Relaxed surfaces of Hf9TaTlO21 (P-1)

Miller indices refer to the conventional cell with roughly a = 5.1 Å, b = 5.2 Å, c = 29.7 Å, alpha = 83.9°, beta = 87.3°, gamma = 89.5°. A slab's termination, or an adsorbate's site, needn't be the most stable one. Unless it was free, the lattice is the bulk crystal's, which may come from another functional.

A (11-2) slab (54 Hf, 126 O, 6 Ta and 6 Tl atoms), relaxed in r2SCAN with the first 84 atoms held:
192
Lattice="7.2376 0 0 1.704 31.23 0 0 0 27.1899" pbc="T T F"
O 1.085 13.63 11.392
Hf 7.238 23.401 11.474
Hf 7.483 8.812 11.582
O 6.52 4.601 11.702
O 4.001 12.936 11.703
O 3.699 27.529 11.686
O 5.487 9.264 11.838
Hf 3.401 22.998 11.838
O 5.245 23.811 11.751
Hf 1.846 26.263 11.795
Hf 3.612 8.482 11.942
Hf 2.057 11.746 11.898
O 7.209 25.48 11.899
O 1.759 7.216 12.05
O 7.451 10.933 11.985
O 1.457 21.808 12.033
O 6.176 30.144 12.035
Hf 5.213 25.932 12.154
Hf 5.458 11.344 12.262
O 4.374 21.114 12.344
O 3.414 2.784 12.426
O 4.629 6.682 12.493
O 6.584 15.49 12.506
Hf 4.687 14.654 12.724
Hf 4.289 29.331 12.669
O 3.344 25.156 12.782
O 6.27 2.231 12.879
O 3.553 10.571 12.874
O 2.708 15.192 12.866
O 2.535 0.212 13.022
Hf 4.414 0.978 12.972
O 8.134 19.511 12.955
Hf 7.673 28.999 13.033
O 2.31 29.767 12.977
O 5.811 27.734 13.135
O 1.512 4.856 13.221
Ta 0.933 14.627 13.183
Hf 0.556 0.645 13.337
O 5.983 13.083 13.292
Tl 2.831 17.936 13.498
O 7.355 23.158 13.526
O 7.663 8.708 13.607
O 8.697 27.208 13.583
O 1.768 12.758 13.664
Tl 6.291 17.979 13.692
Hf 6.863 4.041 13.853
O 3.139 22.833 13.898
Ta 8.189 21.289 14.007
O 7.61 31.06 13.969
O 3.312 8.182 14.055
Hf 3.005 3.708 14.218
O 4.883 4.474 14.168
O 6.812 6.149 14.213
Hf 1.45 6.917 14.157
O 0.989 16.405 14.235
O 1.149 2.455 14.311
O 6.414 20.724 14.324
O 5.57 25.344 14.316
O 5.779 10.76 14.408
Hf 4.834 6.585 14.521
Hf 4.435 21.262 14.466
O 2.538 20.426 14.684
O 4.494 29.234 14.697
O 4.004 1.902 14.764
O 4.749 14.802 14.846
Hf 3.664 24.572 14.928
Hf 3.91 9.984 15.036
O 7.363 28.7 15.14
O 2.946 5.772 15.155
O 7.665 14.108 15.157
O 1.671 24.983 15.205
Hf 5.51 27.434 15.248
O 1.913 10.436 15.291
Hf 7.065 24.17 15.292
Hf 7.276 9.653 15.395
O 3.878 12.105 15.439
Hf 5.721 12.917 15.352
O 3.635 26.652 15.352
O 0.899 0.085 15.488
O 5.423 8.387 15.503
O 5.121 22.98 15.487
Hf 1.639 27.104 15.608
Hf 1.885 12.515 15.716
O 8.038 22.286 15.798
O 5.721 8.724 7.528
O 1.886 8.287 7.938
O 4.744 12.401 7.948
Tl 2.758 18.691 7.942
Hf 3.964 7.903 8.236
O 7.706 11.591 8.236
Hf 5.705 10.772 8.432
O 5.352 6.334 8.545
Hf 7.15 7.381 8.625
O 2.518 29.208 8.607
O 3.808 9.877 8.653
O 4.65 19.692 8.667
Hf 1.795 10.155 8.94
O 2.808 14.198 8.901
O 7.082 1.559 8.951
O 1.069 5.841 9.019
O 5.919 28.794 9.013
O 6.385 14.022 9.177
Hf 8.006 28.388 9.322
O 2.748 0.912 9.377
Hf 1.055 13.381 9.353
O 7.209 9.328 9.505
Hf 2.517 31.197 9.511
Ta 4.51 13.464 9.636
O 2.169 26.846 9.659
Hf 4.012 27.83 9.692
O 7.815 30.356 9.71
O 5.037 3.645 9.843
O 2.392 11.898 9.89
Tl 6.465 16.61 10.04
Hf 5.828 30.696 10.017
O 3.892 7.558 10.148
O 3.786 22.059 10.057
O 5.174 26.313 10.138
O 5.456 11.644 10.216
O 2.522 19.547 10.434
Ta 4.366 20.32 10.376
O 6.83 21.749 10.363
Hf 3.259 2.828 10.451
Hf 6.61 2.517 10.647
O 1.255 3.341 10.554
Hf 5.019 5.686 10.625
O 6.807 7.049 10.648
O 4.043 29.805 10.58
O 4.639 15.127 10.667
O 3.152 4.956 10.76
O 4.758 1.267 10.906
O 2.118 9.596 10.93
Hf 1.175 5.417 10.976
O 6.028 19.261 11
Hf 7.857 20.162 11.048
O 1.868 24.182 11.017
O 0.431 0.744 11.315
O 7.96 28.098 11.253
O 6.987 3.942 15.875
O 1.162 7.818 15.937
Hf 1.265 15.754 16.142
O 7.254 11.734 16.173
O 3.095 16.655 16.19
Hf 7.947 30.498 16.214
O 2.66 3.419 16.284
O 7.004 26.32 16.26
O 5.97 30.96 16.43
Hf 0.808 2.169 16.543
O 4.483 20.789 16.523
O 2.315 28.867 16.542
O 6.163 1.345 16.636
O 5.079 6.111 16.61
Hf 4.103 30.23 16.565
Hf 4.159 1.858 16.739
O 2.292 14.167 16.827
Ta 4.756 15.596 16.814
O 6.6 16.369 16.756
O 3.666 24.272 16.974
O 5.23 28.358 17.042
O 3.948 9.603 17.052
O 5.336 13.857 17.133
Hf 3.294 5.22 17.173
Tl 2.657 19.306 17.15
O 2.381 1.041 17.347
O 6.73 24.018 17.3
O 1.307 5.56 17.48
Hf 5.11 8.086 17.498
O 6.953 9.07 17.531
Ta 4.612 22.452 17.554
Hf 6.605 4.718 17.679
O 1.913 26.588 17.685
O 4.67 3.774 17.813
Hf 8.068 22.535 17.837
Hf 1.117 7.528 17.868
O 2.738 21.894 18.013
O 0.336 3.126 18.239
O 3.203 7.122 18.177
Hf 7.328 25.761 18.249
O 8.053 30.075 18.171
O 6.315 21.718 18.289
O 4.472 16.224 18.523
O 5.315 26.039 18.537
O 6.604 6.708 18.583
Hf 1.973 28.535 18.565
O 3.77 29.582 18.645
Hf 3.418 25.144 18.758
O 1.417 24.325 18.954
Hf 5.159 28.013 18.954
Tl 6.364 17.225 19.248
O 4.379 23.515 19.242
O 7.236 27.628 19.252
O 3.401 27.192 19.662
